Relaxed structures from a DFT study of NH2 adsorbed on θ-TaN(0001), with a full layer of NH in the places of the next N

They can include metastable forms and reference structures, such as a clean host or a free molecule. Learned potentials proposed many of the starting structures, and made any amorphous part.

A slab (H14N49Ta48, net moment 0.5 μB), relaxed in r2SCAN+rVV10 with the first 36 atoms held:
111
Lattice="10.1499 0 0 -5.0749 8.79 0 0 0 28" pbc="T T F"
Ta 0 0 5
Ta 5.075 0 5
Ta 2.537 1.465 5
Ta 7.612 1.465 5
Ta 0 2.93 5
Ta 5.075 2.93 5
Ta -2.537 4.395 5
Ta 2.537 4.395 5
Ta 0 5.86 5
Ta 5.075 5.86 5
Ta -2.537 7.325 5
Ta 2.537 7.325 5
N 3.383 0 6.44
N 8.458 0 6.44
N 0.846 1.465 6.44
N 5.921 1.465 6.44
N -1.692 2.93 6.44
N 3.383 2.93 6.44
N 0.846 4.395 6.44
N 5.921 4.395 6.44
N -1.692 5.86 6.44
N 3.383 5.86 6.44
N -4.229 7.325 6.44
N 0.846 7.325 6.44
Ta 0 0 7.88
Ta 5.075 0 7.88
Ta 2.537 1.465 7.88
Ta 7.612 1.465 7.88
Ta 0 2.93 7.88
Ta 5.075 2.93 7.88
Ta -2.537 4.395 7.88
Ta 2.537 4.395 7.88
Ta 0 5.86 7.88
Ta 5.075 5.86 7.88
Ta -2.537 7.325 7.88
Ta 2.537 7.325 7.88
N 0.846 1.464 9.313
N 5.919 1.465 9.313
N -1.693 2.931 9.312
N 3.383 2.929 9.313
N 0.845 4.396 9.313
N 5.92 4.395 9.314
N -1.692 5.86 9.315
N 3.383 5.859 9.314
N -4.229 7.324 9.314
N 0.845 7.324 9.314
N -1.692 8.789 9.314
N 3.383 8.789 9.313
Ta 5.075 0 10.77
Ta 2.537 1.464 10.769
Ta 7.612 1.463 10.765
Ta 0 2.928 10.764
Ta 5.075 2.929 10.771
Ta 2.536 4.394 10.769
Ta 7.611 4.396 10.767
Ta -0.001 5.859 10.771
Ta 5.075 5.86 10.77
Ta -2.538 7.324 10.771
Ta 2.538 7.324 10.769
Ta 5.074 8.789 10.771
N 8.458 2.921 12.131
N 8.46 0.005 12.176
N 0.838 1.465 12.173
N 5.925 1.47 12.179
N 3.387 2.929 12.177
N 0.839 4.393 12.177
N 5.921 4.39 12.178
N -1.689 5.857 12.178
N 3.38 5.856 12.173
N -4.232 7.33 12.178
N 0.843 7.319 12.177
N -1.688 8.789 12.173
Ta -0.002 0.002 13.642
Ta 5.065 0.001 13.638
Ta 2.549 1.449 13.635
Ta 5.066 2.93 13.641
Ta 2.537 4.401 13.638
Ta 0.008 5.871 13.641
Ta 5.054 5.865 13.637
Ta -2.533 7.344 13.638
Ta 2.544 7.307 13.636
Ta 7.644 1.488 13.662
Ta -0.034 2.906 13.656
Ta 7.612 4.386 13.671
N -1.706 2.969 14.788
N 3.388 -0.001 14.87
N 0.871 1.469 14.864
N 5.914 1.462 14.867
N 3.367 2.926 14.871
N 0.848 4.398 14.859
N 5.904 4.406 14.87
N -1.692 5.873 14.871
N 3.381 5.855 14.868
N 0.854 7.337 14.871
N 5.926 7.314 14.872
N 3.369 8.772 14.867
H 3.395 0.009 15.881
H 8.393 0.011 15.877
H 5.95 1.466 15.879
H 0.874 1.579 15.872
H 3.353 2.934 15.883
H 0.793 4.319 15.872
H 5.954 4.4 15.881
H -1.701 5.84 15.883
H 3.364 5.846 15.879
H -4.214 7.303 15.884
H 0.855 7.326 15.883
H -1.048 3.283 16.677
N -0.557 3.453 17.562
H -0.658 2.611 18.117
H -1.075 4.174 18.054

A slab (H14N49Ta48), relaxed in r2SCAN+rVV10 with the first 36 atoms held:
111
Lattice="10.1499 0 0 -5.0749 8.79 0 0 0 28" pbc="T T F"
Ta 0 0 5
Ta 5.075 0 5
Ta 2.537 1.465 5
Ta 7.612 1.465 5
Ta 0 2.93 5
Ta 5.075 2.93 5
Ta -2.537 4.395 5
Ta 2.537 4.395 5
Ta 0 5.86 5
Ta 5.075 5.86 5
Ta -2.537 7.325 5
Ta 2.537 7.325 5
N 3.383 0 6.44
N 8.458 0 6.44
N 0.846 1.465 6.44
N 5.921 1.465 6.44
N -1.692 2.93 6.44
N 3.383 2.93 6.44
N 0.846 4.395 6.44
N 5.921 4.395 6.44
N -1.692 5.86 6.44
N 3.383 5.86 6.44
N -4.229 7.325 6.44
N 0.846 7.325 6.44
Ta 0 0 7.88
Ta 5.075 0 7.88
Ta 2.537 1.465 7.88
Ta 7.612 1.465 7.88
Ta 0 2.93 7.88
Ta 5.075 2.93 7.88
Ta -2.537 4.395 7.88
Ta 2.537 4.395 7.88
Ta 0 5.86 7.88
Ta 5.075 5.86 7.88
Ta -2.537 7.325 7.88
Ta 2.537 7.325 7.88
N 3.383 -0.001 9.313
N 8.457 0 9.311
N 0.846 1.466 9.313
N 5.919 1.465 9.313
N -1.692 2.93 9.314
N 3.383 2.929 9.313
N 0.845 4.394 9.313
N 5.92 4.395 9.313
N -1.692 5.859 9.313
N 3.383 5.859 9.313
N -4.228 7.324 9.313
N 0.844 7.324 9.314
Ta 2.537 1.464 10.77
Ta 7.611 1.464 10.766
Ta -0.001 2.928 10.771
Ta 5.075 2.929 10.771
Ta 2.537 4.394 10.77
Ta 7.611 4.393 10.771
Ta -0.001 5.86 10.771
Ta 5.073 5.861 10.77
Ta -2.538 7.325 10.77
Ta 2.536 7.324 10.766
Ta 0.001 8.789 10.771
Ta 5.075 8.789 10.764
N 3.381 8.787 12.134
N 3.387 -0.001 12.179
N 0.841 1.461 12.176
N 5.924 1.463 12.176
N 3.382 2.929 12.176
N 8.458 2.924 12.177
N 0.844 4.391 12.18
N 5.918 4.399 12.179
N -1.693 5.858 12.176
N 3.381 5.864 12.176
N 0.849 7.325 12.177
N 5.917 7.326 12.173
Ta 2.544 1.465 13.637
Ta -0.002 2.924 13.639
Ta 5.068 2.937 13.638
Ta 2.536 4.384 13.637
Ta 7.609 4.398 13.638
Ta -0.009 5.852 13.638
Ta 5.068 5.869 13.637
Ta -2.53 7.321 13.637
Ta 0.009 8.787 13.639
Ta 7.62 1.443 13.666
Ta 2.549 7.346 13.666
Ta 5.051 8.787 13.662
N 8.463 0.006 14.786
N 3.384 0 14.872
N 0.867 1.476 14.868
N 5.894 1.478 14.869
N 3.383 2.93 14.87
N -1.688 2.954 14.87
N 0.846 4.393 14.873
N 5.919 4.398 14.872
N 3.383 5.836 14.87
N -1.692 5.859 14.869
N -4.201 7.311 14.861
N 0.823 7.311 14.87
H 0.868 1.428 15.88
H 5.922 1.49 15.881
H 3.381 2.929 15.882
H 8.449 2.942 15.882
H 0.846 4.395 15.885
H 5.919 4.428 15.884
H 3.377 5.835 15.882
H -1.702 5.871 15.88
H 0.845 7.304 15.882
H -4.25 7.375 15.875
H -1.699 8.788 15.884
H 4.033 8.325 16.679
N 4.498 8.084 17.56
H 3.912 7.399 18.026
H 9.542 0.125 18.141

A slab (H12N48Ta48), relaxed in r2SCAN+rVV10 with the first 36 atoms held:
108
Lattice="10.1499 0 0 -5.0749 8.79 0 0 0 28" pbc="T T F"
Ta 0 0 5
Ta 5.075 0 5
Ta 2.537 1.465 5
Ta 7.612 1.465 5
Ta 0 2.93 5
Ta 5.075 2.93 5
Ta -2.537 4.395 5
Ta 2.537 4.395 5
Ta 0 5.86 5
Ta 5.075 5.86 5
Ta -2.537 7.325 5
Ta 2.537 7.325 5
N 3.383 0 6.44
N 8.458 0 6.44
N 0.846 1.465 6.44
N 5.921 1.465 6.44
N -1.692 2.93 6.44
N 3.383 2.93 6.44
N 0.846 4.395 6.44
N 5.921 4.395 6.44
N -1.692 5.86 6.44
N 3.383 5.86 6.44
N -4.229 7.325 6.44
N 0.846 7.325 6.44
Ta 0 0 7.88
Ta 5.075 0 7.88
Ta 2.537 1.465 7.88
Ta 7.612 1.465 7.88
Ta 0 2.93 7.88
Ta 5.075 2.93 7.88
Ta -2.537 4.395 7.88
Ta 2.537 4.395 7.88
Ta 0 5.86 7.88
Ta 5.075 5.86 7.88
Ta -2.537 7.325 7.88
Ta 2.537 7.325 7.88
N 3.383 0.001 9.314
N 8.458 -0.001 9.313
N 0.845 1.464 9.314
N 5.92 1.466 9.313
N 3.382 2.93 9.314
N 8.458 2.929 9.314
N 0.846 4.392 9.311
N 5.92 4.395 9.315
N -1.692 5.859 9.312
N 3.384 5.859 9.313
N 0.846 7.327 9.312
N 5.92 7.324 9.314
Ta 5.072 0.002 10.77
Ta 2.536 1.466 10.771
Ta 7.612 1.463 10.77
Ta -0.001 2.929 10.772
Ta 5.075 2.932 10.772
Ta -2.536 4.394 10.768
Ta 2.535 4.396 10.77
Ta 0.003 5.858 10.76
Ta 5.08 5.858 10.773
Ta -2.538 7.326 10.768
Ta 2.537 7.323 10.767
Ta -5.074 8.788 10.771
N -1.678 5.861 12.141
N 3.379 0 12.178
N 0.842 1.467 12.183
N 5.916 1.464 12.18
N -1.69 2.931 12.179
N 3.379 2.94 12.18
N 0.842 4.395 12.174
N 5.931 4.397 12.181
N 3.385 5.852 12.182
N -4.222 7.318 12.182
N 0.837 7.324 12.174
N 3.381 8.784 12.173
Ta 5.064 0 13.636
Ta 7.61 1.44 13.636
Ta 2.527 1.492 13.645
Ta -0.012 2.913 13.645
Ta 5.056 2.933 13.637
Ta 2.538 4.412 13.636
Ta -0.003 5.877 13.624
Ta 5.085 5.855 13.642
Ta 2.533 7.315 13.637
Ta 5.064 8.782 13.638
Ta -2.498 4.42 13.686
Ta -2.5 7.301 13.677
N -1.706 5.857 14.802
N 3.375 0.036 14.871
N 0.841 1.444 14.879
N 5.919 1.476 14.872
N 3.371 2.944 14.886
N 8.439 2.88 14.87
N 5.895 4.378 14.872
N 3.388 5.863 14.879
N 0.851 7.337 14.868
N 5.899 7.332 14.871
N 3.381 8.784 14.871
N 0.775 4.302 15.102
H 0.083 4.812 15.667
H 1.496 4.018 15.765
H 3.344 0.009 15.882
H 8.463 0.018 15.882
H 0.831 1.44 15.891
H 5.931 1.481 15.884
H 3.484 2.901 15.892
H 8.395 2.908 15.881
H 5.932 4.384 15.884
H 3.422 5.895 15.89
H -4.216 7.338 15.883
H 0.839 7.362 15.88

A slab (H14N49Ta48), relaxed in rev-vdW-DF2 with the first 36 atoms held:
111
Lattice="10.1844 0 0 -5.0922 8.8199 0 0 0 28.0952" pbc="T T F"
Ta 0 0 5.017
Ta 5.092 0 5.017
Ta 2.546 1.47 5.017
Ta 7.638 1.47 5.017
Ta 0 2.94 5.017
Ta 5.092 2.94 5.017
Ta -2.546 4.41 5.017
Ta 2.546 4.41 5.017
Ta 0 5.88 5.017
Ta 5.092 5.88 5.017
Ta -2.546 7.35 5.017
Ta 2.546 7.35 5.017
N 3.394 0 6.462
N 8.487 0 6.462
N 0.849 1.47 6.462
N 5.941 1.47 6.462
N -1.698 2.94 6.462
N 3.395 2.94 6.462
N 0.849 4.41 6.462
N 5.941 4.41 6.462
N -1.698 5.88 6.462
N 3.394 5.88 6.462
N -4.243 7.35 6.462
N 0.849 7.35 6.462
Ta 0 0 7.907
Ta 5.092 0 7.907
Ta 2.546 1.47 7.907
Ta 7.638 1.47 7.907
Ta 0 2.94 7.907
Ta 5.092 2.94 7.907
Ta -2.546 4.41 7.907
Ta 2.546 4.41 7.907
Ta 0 5.88 7.907
Ta 5.092 5.88 7.907
Ta -2.546 7.35 7.907
Ta 2.546 7.35 7.907
N 3.394 0 9.346
N 8.487 0 9.345
N 0.848 1.47 9.346
N 5.94 1.47 9.344
N -1.698 2.94 9.345
N 3.394 2.94 9.345
N 0.848 4.409 9.344
N 5.941 4.41 9.345
N -1.697 5.88 9.345
N 3.395 5.879 9.345
N -4.243 7.35 9.345
N 0.849 7.35 9.345
Ta 5.09 0.002 10.807
Ta 2.544 1.471 10.807
Ta 7.638 1.469 10.806
Ta -0.001 2.939 10.807
Ta 5.092 2.941 10.806
Ta -2.545 4.41 10.806
Ta 2.543 4.409 10.805
Ta 0.001 5.879 10.804
Ta 5.094 5.878 10.807
Ta 2.545 7.349 10.805
Ta -2.546 7.35 10.807
Ta 5.091 8.818 10.807
N 3.391 0.007 12.219
N 0.845 1.47 12.222
N 5.937 1.472 12.217
N -1.694 2.937 12.219
N 3.39 2.95 12.222
N 0.849 4.407 12.217
N 5.944 4.407 12.218
N -1.688 5.882 12.218
N 3.395 5.871 12.223
N 5.942 7.347 12.219
N 0.848 7.352 12.219
N 3.392 8.816 12.217
Ta 5.087 -0.001 13.688
Ta 2.537 1.48 13.689
Ta 7.633 1.468 13.682
Ta -0.009 2.925 13.691
Ta 5.087 2.943 13.681
Ta -2.538 4.409 13.684
Ta 2.553 4.422 13.682
Ta 0.019 5.889 13.668
Ta 5.096 5.872 13.687
Ta 2.546 7.342 13.683
Ta -2.542 7.354 13.681
Ta 5.091 8.814 13.684
N 8.486 0 14.924
N 0.842 1.459 14.931
N 5.935 1.475 14.925
N 3.389 2.947 14.942
N 8.477 2.934 14.927
N 5.948 4.41 14.932
N -1.677 5.86 14.937
N 3.398 5.884 14.936
N -4.235 7.344 14.926
N 0.846 7.353 14.927
N -1.698 8.815 14.932
N 0.721 4.375 15.146
H 1.586 4.189 15.694
H 8.49 0.015 15.946
H 5.95 1.479 15.947
H 8.482 2.931 15.949
H 0.045 4.678 15.88
H -4.24 7.373 15.949
H 0.899 7.353 15.948
H 3.374 0.056 15.953
H 0.835 1.465 15.953
H 3.48 2.916 15.959
H 5.91 4.357 15.952
H 3.438 5.916 15.956
N -1.564 5.792 16.356
H -2.49 5.553 16.74
H -1.337 6.737 16.701

A slab (H14N49Ta48), relaxed in vdW-DF2 with the first 36 atoms held:
111
Lattice="10.427 0 0 -5.2135 9.03 0 0 0 28.7644" pbc="T T F"
Ta 0 0 5.137
Ta 5.214 0 5.137
Ta 2.606 1.505 5.137
Ta 7.82 1.505 5.137
Ta 0 3.01 5.137
Ta 5.214 3.01 5.137
Ta -2.606 4.515 5.137
Ta 2.606 4.515 5.137
Ta 0 6.02 5.137
Ta 5.213 6.02 5.137
Ta -2.606 7.525 5.137
Ta 2.606 7.525 5.137
N 3.475 0 6.616
N 8.689 0 6.616
N 0.869 1.505 6.616
N 6.083 1.505 6.616
N -1.738 3.01 6.616
N 3.475 3.01 6.616
N 0.869 4.515 6.616
N 6.083 4.515 6.616
N -1.738 6.02 6.616
N 3.475 6.02 6.616
N -4.345 7.525 6.616
N 0.869 7.525 6.616
Ta 0 0 8.095
Ta 5.214 0 8.095
Ta 2.606 1.505 8.095
Ta 7.82 1.505 8.095
Ta 0 3.01 8.095
Ta 5.214 3.01 8.095
Ta -2.606 4.515 8.095
Ta 2.606 4.515 8.095
Ta 0 6.02 8.095
Ta 5.213 6.02 8.095
Ta -2.606 7.525 8.095
Ta 2.606 7.525 8.095
N 3.475 0 9.567
N 8.689 -0.001 9.566
N 0.868 1.505 9.567
N 6.082 1.505 9.566
N -1.738 3.01 9.567
N 3.474 3.01 9.566
N 0.868 4.514 9.566
N 6.083 4.515 9.567
N -1.737 6.019 9.566
N 3.475 6.019 9.567
N -4.344 7.525 9.566
N 0.869 7.524 9.567
Ta 5.211 0.002 11.066
Ta 2.604 1.506 11.065
Ta 7.82 1.504 11.065
Ta 0 3.009 11.068
Ta 5.214 3.011 11.064
Ta -2.605 4.515 11.064
Ta 2.603 4.514 11.063
Ta 0 6.019 11.064
Ta 5.215 6.018 11.065
Ta -2.606 7.525 11.065
Ta 2.605 7.524 11.063
Ta 5.212 9.028 11.066
N 3.472 0.008 12.509
N 0.865 1.505 12.513
N 6.079 1.506 12.508
N -1.734 3.006 12.51
N 3.472 3.019 12.511
N 0.868 4.512 12.508
N 6.087 4.513 12.507
N -1.729 6.022 12.509
N 3.476 6.011 12.512
N 0.867 7.525 12.512
N 6.082 7.521 12.509
N 3.472 9.024 12.508
Ta 2.596 1.52 14.016
Ta 7.815 1.502 14.009
Ta -0.008 2.994 14.025
Ta 5.209 3.014 14.007
Ta -2.596 4.515 14.012
Ta 2.621 4.527 14.002
Ta 0.019 6.029 14.004
Ta 5.217 6.011 14.014
Ta -2.602 7.531 14.007
Ta 2.604 7.513 14.012
Ta -0.007 9.029 14.015
Ta 5.21 9.024 14.011
N 0.863 1.49 15.27
N 6.077 1.51 15.26
N 3.472 3.02 15.276
N 8.675 3 15.264
N 6.089 4.516 15.268
N -1.725 6.004 15.279
N 3.479 6.022 15.273
N -4.338 7.52 15.262
N 0.867 7.531 15.268
N -1.739 9.028 15.268
N 3.474 9.029 15.26
N 0.723 4.468 15.538
H 1.571 4.293 16.093
H 3.458 0.046 16.285
H 8.691 0.012 16.277
H 0.861 1.489 16.287
H 6.088 1.515 16.278
H 3.548 2.996 16.29
H 8.673 2.999 16.281
H 6.059 4.47 16.284
H 0.038 4.741 16.256
H 3.515 6.047 16.289
H -4.344 7.545 16.28
H 0.911 7.537 16.285
N -1.642 5.945 16.735
H -2.58 5.74 17.091
H -1.407 6.884 17.07

A slab (H14N49Ta48), relaxed in RPBE with the first 36 atoms held:
111
Lattice="10.2676 0 0 -5.1338 8.892 0 0 0 28.3248" pbc="T T F"
Ta 0 0 5.058
Ta 5.134 0 5.058
Ta 2.566 1.482 5.058
Ta 7.7 1.482 5.058
Ta 0 2.964 5.058
Ta 5.134 2.964 5.058
Ta -2.566 4.446 5.058
Ta 2.566 4.446 5.058
Ta 0 5.928 5.058
Ta 5.134 5.928 5.058
Ta -2.566 7.41 5.058
Ta 2.566 7.41 5.058
N 3.422 0 6.515
N 8.556 0 6.515
N 0.856 1.482 6.515
N 5.99 1.482 6.515
N -1.712 2.964 6.515
N 3.422 2.964 6.515
N 0.856 4.446 6.515
N 5.99 4.446 6.515
N -1.712 5.928 6.515
N 3.422 5.928 6.515
N -4.278 7.41 6.515
N 0.856 7.41 6.515
Ta 0 0 7.971
Ta 5.134 0 7.971
Ta 2.566 1.482 7.971
Ta 7.7 1.482 7.971
Ta 0 2.964 7.971
Ta 5.134 2.964 7.971
Ta -2.566 4.446 7.971
Ta 2.566 4.446 7.971
Ta 0 5.928 7.971
Ta 5.134 5.928 7.971
Ta -2.566 7.41 7.971
Ta 2.566 7.41 7.971
N 3.422 0 9.422
N 8.556 0 9.421
N 0.855 1.482 9.422
N 5.989 1.482 9.42
N -1.712 2.965 9.421
N 3.421 2.964 9.421
N 0.855 4.446 9.421
N 5.99 4.446 9.421
N -1.711 5.927 9.421
N 3.423 5.927 9.421
N -4.277 7.41 9.421
N 0.856 7.409 9.421
Ta 5.132 0.002 10.895
Ta 2.564 1.483 10.895
Ta 7.7 1.481 10.894
Ta -0.001 2.963 10.896
Ta 5.134 2.965 10.894
Ta -2.565 4.446 10.895
Ta 2.564 4.445 10.893
Ta 0 5.927 10.894
Ta 5.136 5.926 10.895
Ta -2.566 7.41 10.896
Ta 2.566 7.409 10.892
Ta 5.132 8.889 10.895
N 3.418 0.007 12.318
N 0.852 1.482 12.321
N 5.986 1.483 12.316
N -1.708 2.961 12.319
N 3.418 2.973 12.32
N 0.855 4.443 12.318
N 5.994 4.443 12.317
N -1.702 5.93 12.32
N 3.423 5.918 12.321
N 0.854 7.411 12.319
N 5.99 7.406 12.318
N 3.419 8.887 12.316
Ta 2.556 1.494 13.798
Ta 7.695 1.479 13.792
Ta -0.009 2.948 13.803
Ta 5.129 2.967 13.79
Ta -2.557 4.446 13.799
Ta 2.577 4.459 13.789
Ta 0.017 5.938 13.785
Ta 5.138 5.919 13.797
Ta -2.562 7.413 13.796
Ta 2.565 7.4 13.793
Ta -0.007 8.891 13.797
Ta 5.132 8.885 13.794
N 8.555 -0.001 15.037
N 0.849 1.468 15.046
N 5.983 1.486 15.038
N 8.544 2.953 15.042
N 5.994 4.445 15.046
N 3.426 5.932 15.049
N -4.273 7.405 15.041
N 0.855 7.416 15.042
N -1.712 8.891 15.046
N 3.417 2.973 15.055
N -1.692 5.908 15.069
N 0.727 4.4 15.278
H 1.587 4.21 15.822
H 0.059 4.714 16.006
H 8.558 0.013 16.055
H 3.407 0.061 16.064
H 0.843 1.472 16.064
H 5.998 1.491 16.056
H 3.505 2.945 16.07
H 8.551 2.946 16.06
H 5.953 4.397 16.062
H 3.462 5.96 16.066
H -4.283 7.431 16.059
H 0.904 7.422 16.059
N -1.58 5.839 16.503
H -1.383 6.787 16.846
H -2.502 5.589 16.879

A slab (H14N49Ta48), relaxed in rev-vdW-DF2 with the first 36 atoms held:
111
Lattice="10.1844 0 0 -5.0922 8.8199 0 0 0 28.0952" pbc="T T F"
Ta 0 0 5.017
Ta 5.092 0 5.017
Ta 2.546 1.47 5.017
Ta 7.638 1.47 5.017
Ta 0 2.94 5.017
Ta 5.092 2.94 5.017
Ta -2.546 4.41 5.017
Ta 2.546 4.41 5.017
Ta 0 5.88 5.017
Ta 5.092 5.88 5.017
Ta -2.546 7.35 5.017
Ta 2.546 7.35 5.017
N 3.394 0 6.462
N 8.487 0 6.462
N 0.849 1.47 6.462
N 5.941 1.47 6.462
N -1.698 2.94 6.462
N 3.395 2.94 6.462
N 0.849 4.41 6.462
N 5.941 4.41 6.462
N -1.698 5.88 6.462
N 3.394 5.88 6.462
N -4.243 7.35 6.462
N 0.849 7.35 6.462
Ta 0 0 7.907
Ta 5.092 0 7.907
Ta 2.546 1.47 7.907
Ta 7.638 1.47 7.907
Ta 0 2.94 7.907
Ta 5.092 2.94 7.907
Ta -2.546 4.41 7.907
Ta 2.546 4.41 7.907
Ta 0 5.88 7.907
Ta 5.092 5.88 7.907
Ta -2.546 7.35 7.907
Ta 2.546 7.35 7.907
N 3.394 -0.001 9.344
N 0.85 1.468 9.345
N 5.94 1.47 9.345
N -1.698 2.94 9.342
N 3.395 2.939 9.345
N 0.849 4.411 9.345
N 5.939 4.41 9.345
N -1.697 5.881 9.345
N 3.395 5.88 9.344
N -4.244 7.35 9.345
N 0.849 7.35 9.345
N 3.395 8.819 9.345
Ta -0.001 0.001 10.808
Ta 5.092 0 10.807
Ta 2.546 1.47 10.806
Ta 7.638 1.469 10.802
Ta 0 2.939 10.801
Ta 5.093 2.94 10.808
Ta 2.546 4.409 10.806
Ta 7.637 4.41 10.802
Ta -0.001 5.879 10.806
Ta 5.092 5.88 10.807
Ta -2.547 7.349 10.807
Ta 2.547 7.35 10.807
N 3.395 -0.001 12.216
N 8.486 0.005 12.216
N 0.845 1.472 12.214
N 5.945 1.472 12.216
N 3.398 2.941 12.219
N 8.485 2.939 12.178
N 0.844 4.408 12.214
N 5.944 4.408 12.216
N -1.697 5.875 12.216
N 3.394 5.879 12.216
N 0.847 7.347 12.219
N -4.245 7.354 12.219
Ta 10.179 0.006 13.685
Ta 2.554 1.468 13.681
Ta 7.648 1.49 13.708
Ta -0.021 2.939 13.702
Ta 5.1 2.938 13.684
Ta 2.549 4.409 13.684
Ta 7.647 4.393 13.707
Ta -0.001 5.873 13.681
Ta 5.088 5.886 13.683
Ta 2.544 7.343 13.682
Ta -2.55 7.354 13.683
Ta -0.005 8.813 13.683
N -1.694 2.942 14.837
N 3.395 -0.001 14.921
N 0.871 1.456 14.918
N 5.918 1.46 14.921
N 3.396 2.939 14.924
N 0.87 4.424 14.913
N 5.915 4.42 14.921
N -1.692 5.904 14.921
N 3.395 5.88 14.92
N 0.849 7.349 14.923
N -4.244 7.353 14.926
N 3.398 8.796 14.921
H 3.399 0.006 15.942
H 0.875 1.512 15.939
H 5.945 1.457 15.943
H 3.39 2.952 15.945
H 0.81 4.362 15.936
H 5.939 4.425 15.943
H -1.689 5.902 15.943
H 3.38 5.873 15.941
H 0.848 7.332 15.945
H -4.245 7.364 15.947
H 3.378 8.813 15.943
H -1.051 3.336 16.749
N -0.561 3.593 17.624
H -1.154 4.267 18.115
H -0.539 2.756 18.212

A slab (H14N49Ta48), relaxed in vdW-DF2 with the first 36 atoms held:
111
Lattice="10.427 0 0 -5.2135 9.03 0 0 0 28.7644" pbc="T T F"
Ta 0 0 5.137
Ta 5.214 0 5.137
Ta 2.606 1.505 5.137
Ta 7.82 1.505 5.137
Ta 0 3.01 5.137
Ta 5.214 3.01 5.137
Ta -2.606 4.515 5.137
Ta 2.606 4.515 5.137
Ta 0 6.02 5.137
Ta 5.213 6.02 5.137
Ta -2.606 7.525 5.137
Ta 2.606 7.525 5.137
N 3.475 0 6.616
N 8.689 0 6.616
N 0.869 1.505 6.616
N 6.083 1.505 6.616
N -1.738 3.01 6.616
N 3.475 3.01 6.616
N 0.869 4.515 6.616
N 6.083 4.515 6.616
N -1.738 6.02 6.616
N 3.475 6.02 6.616
N -4.345 7.525 6.616
N 0.869 7.525 6.616
Ta 0 0 8.095
Ta 5.214 0 8.095
Ta 2.606 1.505 8.095
Ta 7.82 1.505 8.095
Ta 0 3.01 8.095
Ta 5.214 3.01 8.095
Ta -2.606 4.515 8.095
Ta 2.606 4.515 8.095
Ta 0 6.02 8.095
Ta 5.213 6.02 8.095
Ta -2.606 7.525 8.095
Ta 2.606 7.525 8.095
N 3.475 -0.001 9.566
N 0.87 1.503 9.566
N 6.081 1.504 9.567
N -1.738 3.01 9.564
N 3.475 3.009 9.566
N 0.869 4.515 9.566
N 6.081 4.515 9.566
N -1.738 6.02 9.567
N 3.475 6.019 9.566
N -4.345 7.524 9.566
N 0.869 7.525 9.566
N 3.476 9.029 9.567
Ta -0.001 0.001 11.066
Ta 5.213 0 11.065
Ta 2.606 1.505 11.065
Ta 7.82 1.504 11.06
Ta 0 3.009 11.059
Ta 5.215 3.009 11.067
Ta 2.606 4.514 11.065
Ta 7.819 4.515 11.06
Ta -0.001 6.018 11.065
Ta 5.214 6.019 11.066
Ta -2.607 7.524 11.066
Ta 2.607 7.525 11.065
N 8.688 0.004 12.508
N 0.865 1.507 12.506
N 6.086 1.505 12.508
N 3.478 3.01 12.511
N 8.687 3.008 12.456
N 0.864 4.512 12.505
N 6.085 4.513 12.508
N -1.738 6.014 12.508
N 3.474 6.019 12.508
N -4.346 7.528 12.512
N 0.868 7.522 12.512
N -1.738 9.028 12.508
Ta 10.421 0.007 14.013
Ta 2.616 1.5 14.009
Ta 7.833 1.53 14.041
Ta -0.027 3.008 14.036
Ta 5.223 3.007 14.012
Ta 2.612 4.516 14.011
Ta 7.831 4.492 14.04
Ta -0.003 6.011 14.009
Ta 5.207 6.027 14.011
Ta -2.611 7.53 14.011
Ta 2.606 7.514 14.01
Ta -0.008 9.022 14.01
N -1.734 3.012 15.168
N 0.893 1.493 15.256
N 6.061 1.49 15.259
N 3.475 3.009 15.261
N 0.892 4.526 15.25
N 6.057 4.528 15.259
N -1.736 6.044 15.259
N 3.476 6.019 15.259
N -4.345 7.526 15.263
N 0.869 7.524 15.26
N -1.738 9.028 15.259
N 3.475 9.005 15.259
H 3.478 0.003 16.276
H 0.901 1.54 16.273
H 6.081 1.482 16.276
H 3.468 3.018 16.278
H 0.854 4.475 16.268
H 6.075 4.536 16.276
H -1.738 6.043 16.276
H 3.463 6.013 16.275
H -4.344 7.533 16.281
H 0.869 7.512 16.277
H 3.455 9.014 16.276
H -1.087 3.4 17.215
N -0.594 3.659 18.076
H -1.16 4.363 18.546
H -0.597 2.84 18.682
